Relaxed structures from a DFT study of As on Ga's site at the antiphase boundary on (110) in GaP (F-43m); after sliding sideways from the ideal structure

They can include metastable forms, forms that only their symmetry keeps from distorting, and reference structures, such as a clean host or a free molecule. Many lattices were held, and may come from another functional. Learned potentials proposed many of the starting structures, and made any amorphous part.

A periodic cell with the fault and a point defect at one site (1 As, 107 Ga and 108 P atoms), relaxed in r2SCAN:
216
Lattice="0 10.9329 0 -11.5961 0 0 0 0 34.8195" pbc="T T T"
Ga -5.799 2.935 0.95
P -7.735 4.294 0.937
P -3.862 4.294 0.937
P -0.001 4.296 0.931
P -7.733 9.76 0.937
P -3.865 9.76 0.937
P -0.001 9.763 0.943
Ga -9.669 2.925 0.952
Ga -1.929 2.925 0.952
Ga -9.67 8.395 0.953
Ga -5.799 8.397 0.953
Ga -1.928 8.395 0.953
Ga -0.001 5.675 2.844
Ga -0.001 0.119 2.928
Ga -7.735 0.204 2.855
Ga -3.864 0.204 2.855
P -9.683 1.543 2.884
P -1.916 1.543 2.884
P -5.799 1.565 2.891
Ga -7.741 5.667 2.856
Ga -3.858 5.667 2.856
P -9.666 7.037 2.901
P -5.799 7.023 2.897
P -1.932 7.037 2.901
Ga -9.675 2.947 4.785
Ga -5.799 2.948 4.82
Ga -1.924 2.947 4.785
P -7.735 4.301 4.782
P -3.863 4.301 4.782
P -0.001 4.311 4.771
Ga -5.799 8.433 4.812
Ga -9.743 8.468 4.812
Ga -1.855 8.468 4.812
P -7.746 9.766 4.764
P -3.852 9.766 4.764
P -0.001 9.879 4.945
P -9.662 6.963 6.714
P -5.8 6.99 6.732
P -1.938 6.962 6.714
Ga -7.71 0.055 6.771
Ga -3.89 0.055 6.771
P -5.8 1.511 6.755
P -1.998 1.55 6.787
P -9.602 1.55 6.787
Ga -0.002 5.549 6.784
Ga -7.72 5.565 6.779
Ga -3.88 5.564 6.779
As -0.002 0.648 7.649
Ga -0.002 4.015 8.638
Ga -7.683 4.054 8.645
Ga -3.916 4.054 8.645
P -9.637 8.03 8.645
P -1.963 8.029 8.646
Ga -7.721 9.481 8.638
Ga -3.879 9.481 8.638
P -5.8 2.591 8.68
P -9.604 2.659 8.706
P -1.996 2.659 8.705
P -5.8 8.053 8.673
Ga -0.002 9.348 8.707
Ga -5.8 1.142 10.598
Ga -9.656 1.16 10.599
Ga -1.944 1.16 10.599
Ga -9.664 6.608 10.606
Ga -5.8 6.633 10.617
Ga -1.937 6.607 10.606
P -7.721 5.268 10.666
P -3.88 5.267 10.667
P -0.002 5.254 10.653
P -7.735 10.715 10.652
P -3.865 10.715 10.652
P -0.002 10.717 10.671
P -9.664 2.53 12.543
P -5.8 2.526 12.535
P -1.935 2.53 12.542
P -9.664 7.994 12.539
P -5.8 8.009 12.549
P -1.935 7.994 12.54
Ga -7.73 3.897 12.58
Ga -3.869 3.897 12.58
Ga -0.002 3.896 12.578
Ga -7.736 9.366 12.581
Ga -3.864 9.366 12.581
Ga -0.002 9.357 12.593
Ga -9.666 1.164 14.489
Ga -5.799 1.163 14.484
Ga -1.933 1.164 14.489
P -7.729 5.262 14.503
P -3.869 5.262 14.503
P -0.001 5.262 14.5
Ga -9.663 6.625 14.484
Ga -5.799 6.63 14.487
Ga -1.935 6.625 14.485
P -7.734 10.732 14.502
P -3.865 10.732 14.502
P -0.001 10.729 14.508
P -9.664 2.528 16.429
P -5.799 2.526 16.426
P -1.933 2.528 16.429
Ga -7.73 3.894 16.428
Ga -3.867 3.894 16.428
Ga 0 3.895 16.427
P -9.664 7.993 16.425
P -5.799 7.995 16.427
P -1.934 7.992 16.425
Ga -7.732 9.361 16.426
Ga -3.865 9.361 16.426
Ga 0 9.359 16.43
Ga -9.663 1.159 18.37
Ga -5.798 1.158 18.368
Ga -1.932 1.159 18.37
P -7.73 5.26 18.351
P -3.866 5.26 18.351
P 0 5.261 18.35
Ga -9.663 6.625 18.367
Ga -5.798 6.626 18.369
Ga -1.933 6.625 18.368
P -7.731 10.726 18.35
P -3.865 10.726 18.35
P 0 10.727 18.353
P -9.663 2.524 20.313
P -5.797 2.523 20.312
P -1.932 2.524 20.313
Ga -7.73 3.89 20.273
Ga -3.865 3.89 20.273
Ga 0.001 3.891 20.273
P -9.663 7.99 20.312
P -5.797 7.991 20.313
P -1.932 7.99 20.312
Ga -7.73 9.357 20.273
Ga -3.865 9.357 20.273
Ga 0.001 9.356 20.274
Ga -9.662 1.139 22.249
Ga -5.797 1.138 22.248
Ga -1.931 1.139 22.249
P -11.595 5.246 22.194
P -7.729 5.246 22.194
P -3.864 5.246 22.194
Ga -9.662 6.605 22.248
Ga -5.797 6.605 22.249
Ga -1.932 6.605 22.248
P -11.595 10.712 22.195
P -7.73 10.712 22.194
P -3.864 10.712 22.194
P -9.662 2.589 24.166
P -5.797 2.589 24.166
P -1.931 2.589 24.166
Ga -11.595 4.007 24.206
Ga -7.729 4.007 24.206
Ga -3.864 4.007 24.207
P -9.662 8.056 24.166
P -5.797 8.056 24.166
P -1.931 8.056 24.166
Ga -11.595 9.474 24.207
Ga -7.729 9.474 24.206
Ga -3.864 9.474 24.206
Ga -11.594 0.084 26.053
Ga -7.729 0.084 26.052
Ga -3.864 0.084 26.052
P -9.662 1.502 26.09
P -5.796 1.502 26.09
P -1.931 1.502 26.09
Ga -11.594 5.551 26.052
Ga -7.729 5.55 26.053
Ga -3.864 5.55 26.053
P -9.662 6.968 26.09
P -5.796 6.968 26.09
P -1.931 6.968 26.09
Ga -9.662 2.952 28.011
Ga -5.796 2.952 28.011
Ga -1.931 2.952 28.01
Ga -9.662 8.418 28.01
Ga -5.796 8.419 28.011
Ga -1.931 8.418 28.01
P -11.594 4.311 28.062
P -7.729 4.312 28.063
P -3.864 4.312 28.063
P -11.595 9.778 28.063
P -7.729 9.778 28.063
P -3.864 9.778 28.063
P -9.662 1.567 29.944
P -5.797 1.567 29.944
P -1.932 1.567 29.944
P -9.662 7.034 29.944
P -5.797 7.034 29.945
P -1.932 7.034 29.944
Ga -7.73 0.201 29.986
Ga -3.865 0.201 29.986
Ga 0.001 0.201 29.987
Ga -7.73 5.668 29.987
Ga -3.864 5.668 29.987
Ga 0.001 5.668 29.985
Ga -9.663 2.932 31.89
Ga -5.798 2.932 31.891
Ga -1.932 2.932 31.89
P -7.73 4.298 31.907
P -3.865 4.297 31.907
P 0 4.297 31.905
Ga -9.664 8.4 31.89
Ga -5.798 8.399 31.891
Ga -1.932 8.4 31.89
P -7.73 9.764 31.907
P -3.865 9.764 31.907
P 0 9.765 31.908
Ga -7.731 0.196 33.833
Ga -3.866 0.196 33.834
Ga 0 0.194 33.839
P -9.664 1.563 33.829
P -5.798 1.564 33.831
P -1.932 1.563 33.829
Ga -7.733 5.664 33.833
Ga -3.864 5.664 33.833
Ga 0 5.666 33.829
P -9.663 7.032 33.828
P -5.798 7.03 33.831
P -1.933 7.032 33.828

A periodic cell with the fault and a point defect at one site (1 As, 107 Ga and 108 P atoms), relaxed in r2SCAN:
216
Lattice="0 10.9329 0 -11.5961 0 0 0 0 34.8195" pbc="T T T"
P -7.746 4.322 0.941
P -3.878 4.308 0.942
P -0.008 4.31 0.944
Ga -5.797 8.425 0.95
P -7.739 9.779 0.945
P -3.868 9.786 0.935
Ga -9.673 2.943 0.967
Ga -5.816 2.949 0.963
Ga -1.942 2.948 0.958
Ga -9.675 8.417 0.963
Ga -1.943 8.412 0.962
P -0.011 9.782 0.977
Ga -7.716 5.722 2.844
Ga -7.746 0.213 2.868
Ga -3.886 0.21 2.863
Ga -0.012 0.222 2.906
P -9.676 1.581 2.919
P -5.814 1.579 2.905
P -1.949 1.571 2.9
Ga -3.868 5.664 2.871
Ga -0.005 5.671 2.87
P -1.938 7.036 2.902
P -9.682 7.062 2.911
P -5.782 7.064 2.889
P -7.709 4.369 4.733
Ga -1.924 2.933 4.839
Ga -9.641 3 4.829
P -3.862 4.292 4.792
P -0.007 4.306 4.791
Ga -5.828 8.423 4.838
P -7.756 9.792 4.793
P -3.895 9.777 4.78
P -0.076 9.764 4.849
Ga -5.815 2.953 4.851
Ga -9.678 8.43 4.862
Ga -2.001 8.386 4.852
As -11.47 0.202 6.75
P -9.679 6.962 6.747
Ga -3.858 0.039 6.812
Ga -7.679 0.082 6.812
P -1.939 1.429 6.764
P -5.719 1.477 6.753
P -8.904 2.06 6.841
Ga -7.737 5.542 6.784
Ga -3.893 5.532 6.798
Ga -0.013 5.54 6.802
P -1.959 6.94 6.759
P -5.812 6.97 6.756
Ga -7.753 3.993 8.621
Ga -3.891 3.976 8.631
Ga -0.024 3.998 8.649
Ga -0.065 9.442 8.61
Ga -7.74 9.472 8.644
P -1.936 2.549 8.664
P -5.808 2.564 8.669
P -5.816 8.042 8.689
P -1.967 8.03 8.679
P -9.691 8.072 8.654
Ga -3.891 9.453 8.66
P -9.692 2.637 8.776
Ga -9.673 1.129 10.612
Ga -5.803 1.136 10.597
Ga -1.947 1.128 10.603
P -3.855 5.228 10.644
Ga -9.654 6.606 10.593
Ga -5.786 6.604 10.618
Ga -1.929 6.59 10.616
P -0.014 10.702 10.61
P -11.593 5.245 10.656
P -7.707 5.266 10.655
P -7.737 10.706 10.656
P -3.874 10.701 10.662
P -9.662 2.518 12.544
P -5.803 2.522 12.533
P -1.93 2.517 12.533
P -9.66 7.985 12.53
P -5.786 7.992 12.547
P -1.935 7.983 12.541
Ga -0.001 9.34 12.546
Ga -11.592 3.884 12.576
Ga -7.732 3.901 12.566
Ga -3.865 3.881 12.573
Ga -7.726 9.35 12.576
Ga -3.862 9.357 12.591
Ga -9.657 1.155 14.484
Ga -5.795 1.159 14.48
Ga -1.923 1.155 14.481
P -11.591 5.253 14.499
P -7.728 5.253 14.501
P -3.861 5.251 14.497
Ga -9.659 6.62 14.479
Ga -5.794 6.618 14.485
Ga -1.928 6.616 14.485
P -11.589 10.718 14.473
P -7.724 10.721 14.498
P -3.858 10.729 14.505
P -9.656 2.519 16.428
P -5.791 2.521 16.425
P -1.923 2.52 16.423
Ga -11.587 3.888 16.425
Ga -7.724 3.889 16.426
Ga -3.857 3.887 16.423
P -9.655 7.988 16.42
P -5.789 7.987 16.426
P -1.925 7.987 16.423
Ga -11.588 9.355 16.409
Ga -7.722 9.355 16.423
Ga -3.858 9.356 16.425
P -11.586 5.257 18.349
P -3.855 5.256 18.348
P -11.587 10.721 18.34
P -7.721 10.722 18.349
P -3.856 10.723 18.35
Ga -9.654 1.154 18.368
Ga -5.789 1.156 18.366
Ga -1.922 1.155 18.365
P -7.722 5.257 18.35
Ga -9.654 6.624 18.365
Ga -5.789 6.622 18.367
Ga -1.923 6.623 18.366
P -9.654 2.522 20.313
P -5.788 2.523 20.312
P -1.922 2.522 20.311
Ga -11.586 3.89 20.272
Ga -7.721 3.89 20.273
Ga -3.855 3.889 20.272
P -9.654 7.99 20.31
P -5.788 7.989 20.312
P -1.923 7.99 20.312
Ga -11.587 9.357 20.267
Ga -7.721 9.356 20.272
Ga -3.856 9.356 20.273
Ga -9.654 1.14 22.249
Ga -5.789 1.141 22.249
Ga -1.923 1.141 22.249
P -11.587 5.248 22.194
P -7.722 5.248 22.194
P -3.855 5.248 22.194
Ga -9.654 6.608 22.248
Ga -5.789 6.607 22.249
Ga -1.923 6.608 22.249
P -11.587 10.714 22.192
P -7.721 10.714 22.194
P -3.856 10.715 22.194
P -9.658 2.594 24.168
P -5.792 2.595 24.167
P -1.926 2.595 24.168
Ga -11.59 4.013 24.208
Ga -7.726 4.013 24.207
Ga -3.859 4.013 24.207
P -9.658 8.061 24.167
P -5.792 8.061 24.167
P -1.927 8.061 24.168
Ga -11.59 9.48 24.207
Ga -7.725 9.479 24.207
Ga -3.86 9.479 24.207
Ga -11.594 0.091 26.056
Ga -7.728 0.091 26.053
Ga -3.862 0.092 26.053
P -9.661 1.509 26.094
P -5.795 1.51 26.093
P -1.929 1.51 26.094
Ga -11.593 5.558 26.054
Ga -7.728 5.558 26.053
Ga -3.862 5.558 26.054
P -9.661 6.977 26.094
P -5.795 6.976 26.093
P -1.929 6.977 26.094
Ga -9.664 2.962 28.013
Ga -5.798 2.963 28.012
Ga -1.932 2.962 28.013
Ga -9.664 8.43 28.013
Ga -5.798 8.429 28.012
Ga -1.933 8.429 28.014
P -7.732 4.322 28.066
P -3.865 4.323 28.068
P 0 4.323 28.068
P -7.731 9.789 28.067
P -3.865 9.789 28.066
P -0.001 9.79 28.072
P -5.802 1.581 29.949
P -5.802 7.047 29.949
Ga -7.734 0.213 29.99
Ga -3.869 0.214 29.989
Ga -0.003 0.213 29.998
P -9.667 1.579 29.951
P -1.936 1.58 29.951
Ga -7.735 5.681 29.987
Ga -3.868 5.681 29.99
Ga -0.003 5.682 29.99
P -9.667 7.049 29.951
P -1.936 7.048 29.953
Ga -9.67 2.946 31.896
Ga -5.805 2.948 31.894
Ga -1.937 2.949 31.894
P -7.738 4.313 31.909
P -3.871 4.313 31.914
P -0.005 4.314 31.913
Ga -9.67 8.415 31.898
Ga -5.804 8.413 31.893
Ga -1.938 8.415 31.898
P -7.737 9.779 31.914
P -3.872 9.781 31.912
P -0.006 9.782 31.928
Ga -7.738 0.213 33.839
Ga -3.872 0.221 33.833
P -9.67 1.583 33.841
P -5.808 1.585 33.838
P -1.938 1.584 33.836
Ga -7.741 5.68 33.833
Ga -3.875 5.681 33.839
Ga -0.007 5.68 33.839
P -5.807 7.048 33.835
P -1.94 7.047 33.84
P -9.673 7.05 33.84
Ga -0.007 0.216 33.858

A periodic cell with the fault and a point defect at one site (1 As, 107 Ga and 108 P atoms), relaxed in r2SCAN:
216
Lattice="0 10.9329 0 -11.5961 0 0 0 0 34.8195" pbc="T T T"
P -11.592 4.304 0.94
P -7.736 4.31 0.941
P -3.875 4.293 0.93
P -7.728 9.772 0.943
P -3.865 9.772 0.936
Ga -9.661 2.938 0.969
Ga -5.809 2.936 0.953
Ga -1.932 2.945 0.953
Ga -9.661 8.412 0.962
Ga -5.797 8.403 0.959
Ga -1.936 8.402 0.959
P -0.001 9.775 0.969
Ga -7.737 0.207 2.865
Ga -3.885 0.208 2.855
Ga -11.584 0.256 2.869
P -9.65 1.596 2.929
P -5.807 1.581 2.902
P -1.942 1.575 2.899
Ga -3.88 5.649 2.853
Ga -11.59 5.667 2.866
Ga -7.738 5.677 2.866
P -5.802 7.035 2.901
P -1.95 6.999 2.873
P -9.669 7.055 2.91
P 0 9.725 4.747
Ga -5.802 2.968 4.84
Ga -1.886 2.984 4.803
P -11.548 4.312 4.786
P -7.726 4.328 4.784
P -3.851 4.303 4.788
Ga -5.806 8.433 4.827
Ga -1.976 8.385 4.801
P -7.716 9.812 4.806
P -3.883 9.785 4.767
Ga -9.622 2.911 4.935
Ga -9.607 8.43 4.858
As -1.005 10.376 6.73
Ga -3.948 0.091 6.788
Ga -7.815 0.176 6.793
P -9.798 1.444 6.785
P -5.848 1.53 6.754
P -2.023 1.553 6.772
Ga -11.588 5.543 6.798
Ga -7.703 5.556 6.796
Ga -3.858 5.551 6.793
P -9.65 6.966 6.751
P -5.783 6.982 6.75
P -1.923 6.955 6.757
P -9.606 2.605 8.645
Ga -3.851 4.01 8.639
Ga -7.699 9.527 8.607
Ga -3.866 9.473 8.636
P -5.781 2.603 8.68
P -1.879 2.612 8.692
Ga -11.524 4.011 8.651
Ga -7.708 4.027 8.65
P -1.959 8.003 8.71
P -9.623 8.074 8.66
P -5.798 8.063 8.679
Ga -11.585 9.388 8.746
Ga -5.79 1.149 10.594
Ga -9.623 1.191 10.566
Ga -1.938 1.15 10.6
Ga -9.655 6.624 10.606
Ga -5.79 6.618 10.602
Ga -1.935 6.571 10.624
P -7.72 10.722 10.649
P -3.859 10.716 10.649
P -11.57 10.761 10.633
P -3.87 5.233 10.662
P -11.578 5.252 10.66
P -7.722 5.269 10.659
P -9.649 2.529 12.535
P -5.796 2.526 12.538
P -1.92 2.531 12.536
P -9.651 8.007 12.536
P -5.785 8.001 12.538
P -1.922 7.996 12.532
Ga -11.578 3.895 12.578
Ga -7.723 3.904 12.576
Ga -3.863 3.885 12.584
Ga -11.585 9.366 12.554
Ga -7.716 9.372 12.573
Ga -3.853 9.366 12.576
Ga -9.653 1.164 14.478
Ga -5.792 1.164 14.483
Ga -1.924 1.165 14.481
P -11.587 5.265 14.499
P -7.722 5.269 14.5
P -3.855 5.266 14.498
Ga -9.656 6.634 14.48
Ga -5.788 6.633 14.481
Ga -1.921 6.633 14.482
P -11.588 10.731 14.483
P -7.722 10.73 14.501
P -3.856 10.734 14.498
P -9.657 2.529 16.422
P -5.791 2.532 16.424
P -1.925 2.531 16.423
Ga -11.588 3.898 16.424
Ga -7.725 3.899 16.423
Ga -3.857 3.899 16.423
P -9.657 7.997 16.423
P -5.79 7.996 16.424
P -1.926 7.997 16.423
Ga -11.589 9.364 16.414
Ga -7.723 9.363 16.424
Ga -3.859 9.365 16.423
P -11.592 5.264 18.349
P -7.726 5.264 18.349
P -3.86 5.264 18.349
P -11.591 10.73 18.342
P -7.725 10.731 18.348
P -3.86 10.731 18.348
Ga -9.658 1.163 18.364
Ga -5.793 1.164 18.365
Ga -1.927 1.163 18.364
Ga -9.659 6.63 18.365
Ga -5.793 6.629 18.366
Ga -1.927 6.63 18.366
P -9.662 2.528 20.311
P -5.796 2.529 20.311
P -1.93 2.528 20.311
Ga -11.594 3.895 20.271
Ga -7.729 3.895 20.271
Ga -3.863 3.895 20.271
P -9.661 7.995 20.311
P -5.796 7.995 20.312
P -1.931 7.996 20.311
Ga -11.594 9.362 20.267
Ga -7.729 9.362 20.271
Ga -3.864 9.362 20.27
Ga -9.663 1.144 22.247
Ga -5.798 1.144 22.248
Ga -1.932 1.144 22.247
P -7.731 5.251 22.194
P -3.865 5.251 22.194
P 0.001 5.251 22.194
Ga -9.663 6.611 22.248
Ga -5.797 6.61 22.248
Ga -1.932 6.611 22.248
P -7.73 10.717 22.194
P -3.865 10.717 22.193
P 0.001 10.717 22.192
P -9.663 2.595 24.167
P -5.798 2.596 24.166
P -1.932 2.595 24.167
Ga -7.731 4.014 24.207
Ga -3.865 4.014 24.207
Ga 0 4.014 24.207
P -9.663 8.062 24.167
P -5.798 8.062 24.167
P -1.933 8.063 24.166
Ga -7.73 9.481 24.207
Ga -3.865 9.48 24.206
Ga 0 9.481 24.206
Ga -7.73 0.091 26.053
Ga -3.865 0.092 26.052
Ga 0.001 0.091 26.054
P -9.663 1.51 26.093
P -5.798 1.51 26.092
P -1.932 1.51 26.092
Ga -7.731 5.558 26.053
Ga -3.864 5.558 26.052
Ga 0.001 5.558 26.053
P -9.663 6.977 26.092
P -5.797 6.976 26.092
P -1.932 6.977 26.092
Ga -9.662 2.961 28.013
Ga -5.797 2.962 28.012
Ga -1.931 2.961 28.012
Ga -9.662 8.428 28.013
Ga -5.797 8.427 28.012
Ga -1.931 8.429 28.011
P -11.595 4.321 28.065
P -7.73 4.321 28.065
P -3.864 4.321 28.065
P -11.595 9.789 28.069
P -7.729 9.788 28.065
P -3.864 9.788 28.065
P -5.797 1.578 29.947
P -1.931 1.577 29.949
P -9.663 7.044 29.949
P -5.797 7.043 29.948
P -1.931 7.044 29.946
Ga -11.594 0.211 29.994
Ga -7.73 0.21 29.989
Ga -3.865 0.212 29.987
P -9.662 1.578 29.951
Ga -11.595 5.677 29.989
Ga -7.73 5.677 29.989
Ga -3.864 5.677 29.988
Ga -9.663 2.94 31.9
Ga -5.798 2.943 31.894
Ga -1.931 2.942 31.895
P -11.595 4.308 31.911
P -7.732 4.308 31.912
P -3.864 4.308 31.91
Ga -9.664 8.408 31.896
Ga -5.797 8.408 31.893
Ga -1.932 8.409 31.892
P -7.731 9.773 31.909
P -3.865 9.775 31.908
P 0.001 9.775 31.919
Ga -7.733 0.204 33.836
Ga -3.867 0.208 33.834
P -9.664 1.573 33.843
P -5.802 1.572 33.831
P -1.933 1.574 33.836
Ga -7.734 5.676 33.837
Ga -3.866 5.675 33.835
Ga 0 5.674 33.837
P -9.666 7.045 33.839
P -5.799 7.041 33.834
P -1.932 7.043 33.832
Ga -0.001 0.207 33.851

A periodic cell with the fault and a point defect at one site (1 As, 107 Ga and 108 P atoms), relaxed in r2SCAN:
216
Lattice="0 10.9329 0 -11.5961 0 0 0 0 34.8195" pbc="T T T"
P -7.731 4.302 0.941
P -3.866 4.303 0.941
P -7.736 9.777 0.944
P -3.863 9.776 0.944
Ga -9.666 2.937 0.971
Ga -5.799 2.937 0.958
Ga -1.932 2.937 0.972
P -0.001 4.304 0.952
Ga -9.668 8.409 0.966
Ga -5.8 8.419 0.952
Ga -1.93 8.409 0.966
P -0.001 9.78 0.97
Ga -7.732 0.207 2.87
Ga -3.868 0.207 2.87
Ga -0.002 0.211 2.906
P -9.664 1.574 2.925
P -5.8 1.573 2.905
P -1.937 1.575 2.927
Ga -7.725 5.684 2.85
Ga -3.877 5.686 2.85
Ga -0.002 5.659 2.884
P -9.667 7.034 2.906
P -1.933 7.036 2.906
P -5.801 7.055 2.889
Ga -5.802 2.961 4.837
P -7.719 4.34 4.772
P -3.887 4.343 4.771
P -0.004 4.289 4.806
Ga -5.8 8.42 4.833
P 0.001 9.709 4.801
P -7.728 9.782 4.793
P -3.873 9.783 4.794
Ga -9.63 2.971 4.853
Ga -1.976 2.974 4.855
Ga -9.635 8.394 4.855
Ga -1.964 8.397 4.855
As -0.006 0.254 6.687
Ga -7.655 0.061 6.82
Ga -3.953 0.064 6.82
P -5.805 1.513 6.752
P -9.411 1.588 6.787
P -2.21 1.602 6.789
Ga -7.72 5.547 6.799
Ga -3.884 5.547 6.799
Ga -0.004 5.538 6.81
P -9.661 6.951 6.761
P -5.802 6.977 6.762
P -1.942 6.952 6.76
Ga -0.005 3.98 8.644
Ga -0.001 9.468 8.574
P -9.631 2.61 8.691
P -5.802 2.581 8.68
P -1.976 2.615 8.694
Ga -7.717 4.02 8.652
Ga -3.888 4.022 8.653
P -5.801 8.037 8.701
P -9.665 8.066 8.665
P -1.937 8.068 8.663
Ga -7.716 9.464 8.659
Ga -3.888 9.465 8.658
Ga -9.658 1.148 10.591
Ga -5.801 1.138 10.601
Ga -1.945 1.149 10.591
P -0.004 5.246 10.643
Ga -9.67 6.611 10.596
Ga -5.803 6.609 10.629
Ga -1.934 6.612 10.595
P -0.004 10.725 10.585
P -7.731 5.259 10.664
P -3.874 5.261 10.665
P -7.734 10.711 10.661
P -3.869 10.711 10.661
P -9.669 2.525 12.532
P -5.801 2.526 12.535
P -1.933 2.525 12.532
P -9.669 7.995 12.53
P -1.933 7.995 12.529
Ga -0.003 9.363 12.528
Ga -7.735 3.892 12.576
Ga -3.866 3.893 12.577
Ga -0.003 3.896 12.571
P -5.802 8.002 12.551
Ga -7.736 9.361 12.585
Ga -3.866 9.361 12.584
Ga -9.668 1.162 14.478
Ga -5.8 1.162 14.482
Ga -1.932 1.162 14.478
P -7.735 5.262 14.498
P -3.865 5.262 14.499
P -0.002 5.261 14.496
Ga -9.668 6.629 14.478
Ga -5.8 6.626 14.487
Ga -1.932 6.629 14.478
P -7.735 10.732 14.503
P -3.865 10.731 14.502
P -0.002 10.725 14.468
P -9.666 2.526 16.422
P -5.799 2.528 16.424
P -1.932 2.527 16.422
Ga -7.733 3.895 16.423
Ga -3.865 3.895 16.424
Ga -0.001 3.896 16.423
P -9.665 7.994 16.42
P -5.799 7.993 16.427
P -1.933 7.994 16.42
Ga -7.732 9.362 16.425
Ga -3.866 9.362 16.425
Ga -0.001 9.362 16.405
P -7.731 5.262 18.349
P -3.864 5.262 18.349
P 0.001 5.262 18.348
P -7.73 10.729 18.35
P -3.865 10.729 18.349
P 0 10.727 18.337
Ga -9.664 1.161 18.364
Ga -5.797 1.162 18.366
Ga -1.931 1.161 18.364
Ga -9.663 6.629 18.364
Ga -5.797 6.627 18.368
Ga -1.931 6.629 18.364
P -9.662 2.527 20.311
P -5.796 2.528 20.312
P -1.93 2.527 20.311
Ga -11.594 3.894 20.271
Ga -7.73 3.894 20.271
Ga -3.863 3.894 20.271
P -9.662 7.994 20.31
P -5.796 7.994 20.313
P -1.931 7.994 20.31
Ga -11.594 9.362 20.265
Ga -7.729 9.361 20.272
Ga -3.864 9.361 20.272
Ga -9.661 1.143 22.248
Ga -5.795 1.144 22.248
Ga -1.929 1.143 22.248
P -11.593 5.25 22.195
P -7.728 5.251 22.194
P -3.862 5.25 22.194
Ga -9.661 6.61 22.247
Ga -5.795 6.609 22.249
Ga -1.929 6.61 22.247
P -11.593 10.716 22.191
P -7.728 10.717 22.195
P -3.862 10.717 22.195
P -9.66 2.595 24.168
P -5.794 2.595 24.168
P -1.928 2.595 24.168
Ga -11.592 4.014 24.208
Ga -7.727 4.014 24.207
Ga -3.861 4.013 24.207
P -9.66 8.062 24.168
P -5.794 8.061 24.169
P -1.929 8.061 24.168
Ga -11.592 9.48 24.206
Ga -7.727 9.48 24.208
Ga -3.862 9.48 24.207
Ga -11.592 0.09 26.055
Ga -7.727 0.09 26.054
Ga -3.862 0.09 26.054
P -9.66 1.509 26.094
P -5.794 1.509 26.093
P -1.929 1.509 26.094
Ga -11.592 5.557 26.055
Ga -7.728 5.557 26.054
Ga -3.861 5.557 26.054
P -9.66 6.976 26.094
P -5.794 6.975 26.094
P -1.929 6.976 26.094
Ga -9.66 2.959 28.015
Ga -5.795 2.96 28.014
Ga -1.929 2.959 28.015
Ga -9.66 8.427 28.015
Ga -5.795 8.427 28.014
Ga -1.929 8.427 28.015
P -11.593 4.32 28.069
P -7.728 4.319 28.067
P -3.861 4.319 28.067
P -11.593 9.787 28.07
P -7.727 9.787 28.067
P -3.862 9.787 28.068
P -5.795 7.042 29.95
Ga -11.593 0.209 29.997
Ga -7.728 0.209 29.991
Ga -3.862 0.209 29.991
P -9.661 1.576 29.953
P -5.795 1.576 29.951
P -1.929 1.577 29.954
Ga -11.593 5.676 29.992
Ga -7.728 5.676 29.99
Ga -3.862 5.676 29.99
P -9.661 7.043 29.952
P -1.929 7.043 29.952
Ga -9.663 2.943 31.899
Ga -5.796 2.942 31.896
Ga -1.93 2.942 31.9
P -11.594 4.309 31.916
P -7.729 4.308 31.913
P -3.863 4.308 31.913
Ga -9.663 8.408 31.899
Ga -5.796 8.408 31.895
Ga -1.93 8.408 31.899
P -11.594 9.775 31.924
P -7.729 9.773 31.914
P -3.863 9.774 31.914
Ga -7.732 0.209 33.838
Ga -3.862 0.209 33.839
P -9.664 1.578 33.843
P -5.797 1.573 33.836
P -1.931 1.577 33.844
Ga -7.731 5.674 33.839
Ga -3.863 5.674 33.839
Ga 0.001 5.673 33.845
P -9.664 7.043 33.843
P -5.797 7.042 33.837
P -1.93 7.043 33.843
Ga 0.001 0.209 33.853
